Relaxed surfaces of Ti4MoTe4 (I4/m)

Miller indices refer to the conventional cell with roughly a = 10.2 Å, c = 3.8 Å. A slab's termination, or an adsorbate's site, needn't be the most stable one. Unless it was free, the lattice is the bulk crystal's, which may come from another functional.

A (110) slab (4 Mo, 16 Te and 16 Ti atoms), relaxed in RPBE:
36
Lattice="7.4986 0 0 -2.0512 7.5904 0 0 0 26.9298" pbc="T T F"
Te 5.483 1.5 7.349
Te 4.458 5.295 7.349
Ti 0.348 0.102 8.059
Ti -0.678 3.898 8.06
Te 1.793 2.53 8.267
Te 0.767 6.325 8.267
Ti 4.371 3.236 9.358
Ti 3.346 7.031 9.358
Mo 6.894 1.884 9.881
Mo 5.869 5.68 9.881
Ti 1.93 0.533 10.345
Ti 0.905 4.328 10.345
Te 4.505 1.239 11.397
Te 3.48 5.034 11.397
Ti 5.934 3.661 11.81
Ti 4.908 7.457 11.81
Te 0.907 2.294 12.333
Te -0.119 6.089 12.333
Te 5.015 3.417 14.597
Te 3.989 7.212 14.597
Ti -0.013 2.049 15.12
Ti -1.038 5.844 15.12
Te 2.442 0.677 15.533
Te 1.416 4.472 15.533
Ti 5.017 1.382 16.585
Ti 3.991 5.178 16.585
Mo 0.053 0.031 17.048
Mo -0.973 3.826 17.048
Ti 1.55 2.475 17.572
Ti 0.525 6.27 17.572
Te 4.128 3.181 18.662
Te 3.103 6.976 18.662
Ti 6.599 1.813 18.87
Ti 5.574 5.608 18.87
Te 1.464 0.416 19.58
Te 0.438 4.211 19.58

A (110) slab with H added as an adsorbate (1 H, 4 Mo, 16 Te and 16 Ti atoms, net moment 0.2 μB), relaxed in RPBE with the first 18 atoms held:
37
Lattice="7.4986 0 0 -2.0512 7.5904 0 0 0 26.9298" pbc="T T F"
Te 5.483 1.5 6.099
Te 4.458 5.295 6.099
Ti 0.348 0.102 6.809
Ti -0.678 3.898 6.81
Te 1.793 2.53 7.017
Te 0.767 6.325 7.017
Ti 4.371 3.236 8.108
Ti 3.346 7.031 8.108
Mo 6.894 1.884 8.631
Mo 5.869 5.68 8.631
Ti 1.93 0.533 9.095
Ti 0.905 4.328 9.095
Te 4.505 1.239 10.147
Te 3.48 5.034 10.147
Ti 5.934 3.661 10.56
Ti 4.908 7.457 10.56
Te 0.907 2.294 11.083
Te -0.119 6.089 11.083
Te 5.046 3.412 13.359
Te 4.011 7.232 13.379
Ti 0.035 2.076 13.824
Ti -1.043 5.831 14.024
Te 2.468 0.683 14.257
Te 1.463 4.479 14.268
Ti 4.01 5.145 15.341
Ti 4.939 1.403 15.358
Mo 0.055 0.219 15.799
Mo -0.875 3.656 15.803
Ti 1.748 2.519 16.309
Ti 0.619 6.295 16.301
Te 3.169 6.975 17.407
Te 4.214 3.225 17.462
Ti 5.685 5.662 17.473
Ti 6.621 1.778 17.878
Te 1.565 0.443 18.282
Te 0.518 4.222 18.288
H 6.116 1.658 19.559

A (110) slab with OH added as an adsorbate (1 H, 4 Mo, 1 O, 16 Te and 16 Ti atoms, net moment 0.3 μB), relaxed in RPBE with the first 18 atoms held:
38
Lattice="7.4986 0 0 -2.0512 7.5904 0 0 0 26.9298" pbc="T T F"
Te 5.483 1.5 6.099
Te 4.458 5.295 6.099
Ti 0.348 0.102 6.809
Ti -0.678 3.898 6.81
Te 1.793 2.53 7.017
Te 0.767 6.325 7.017
Ti 4.371 3.236 8.108
Ti 3.346 7.031 8.108
Mo 6.894 1.884 8.631
Mo 5.869 5.68 8.631
Ti 1.93 0.533 9.095
Ti 0.905 4.328 9.095
Te 4.505 1.239 10.147
Te 3.48 5.034 10.147
Ti 5.934 3.661 10.56
Ti 4.908 7.457 10.56
Te 0.907 2.294 11.083
Te -0.119 6.089 11.083
Te 5.039 3.413 13.352
Te 4.01 7.236 13.375
Ti 0.025 2.081 13.812
Ti -1.039 5.827 13.987
Te 2.458 0.688 14.252
Te 1.459 4.477 14.259
Ti 4.021 5.154 15.321
Ti 4.952 1.41 15.354
Mo 0.034 0.254 15.81
Mo -0.885 3.646 15.807
Ti 1.705 2.516 16.309
Ti 0.584 6.288 16.268
Te 4.197 3.241 17.431
Te 3.152 6.963 17.373
Ti 5.673 5.667 17.467
Ti 6.594 1.755 18.037
Te 1.576 0.436 18.271
Te 0.519 4.243 18.27
O 6.162 1.668 19.85
H 6.265 0.979 20.522

A (110) slab (4 Mo, 16 Te and 16 Ti atoms, net moment 0.1 μB), relaxed in RPBE with the first 18 atoms held:
36
Lattice="7.4986 0 0 -2.0512 7.5904 0 0 0 26.9298" pbc="T T F"
Te 5.483 1.5 6.099
Te 4.458 5.295 6.099
Ti 0.348 0.102 6.809
Ti -0.678 3.898 6.81
Te 1.793 2.53 7.017
Te 0.767 6.325 7.017
Ti 4.371 3.236 8.108
Ti 3.346 7.031 8.108
Mo 6.894 1.884 8.631
Mo 5.869 5.68 8.631
Ti 1.93 0.533 9.095
Ti 0.905 4.328 9.095
Te 4.505 1.239 10.147
Te 3.48 5.034 10.147
Ti 5.934 3.661 10.56
Ti 4.908 7.457 10.56
Te 0.907 2.294 11.083
Te -0.119 6.089 11.083
Te 5.039 3.414 13.354
Te 4.009 7.228 13.372
Ti 0.029 2.076 13.795
Ti -1.042 5.83 14.024
Te 2.462 0.686 14.252
Te 1.46 4.478 14.277
Ti 4.007 5.149 15.343
Ti 4.951 1.394 15.353
Mo 0.046 0.218 15.799
Mo -0.885 3.664 15.8
Ti 1.704 2.494 16.313
Ti 0.598 6.303 16.303
Te 3.151 6.976 17.414
Te 4.188 3.2 17.454
Ti 5.675 5.64 17.467
Ti 6.631 1.802 17.701
Te 1.53 0.434 18.311
Te 0.503 4.215 18.304
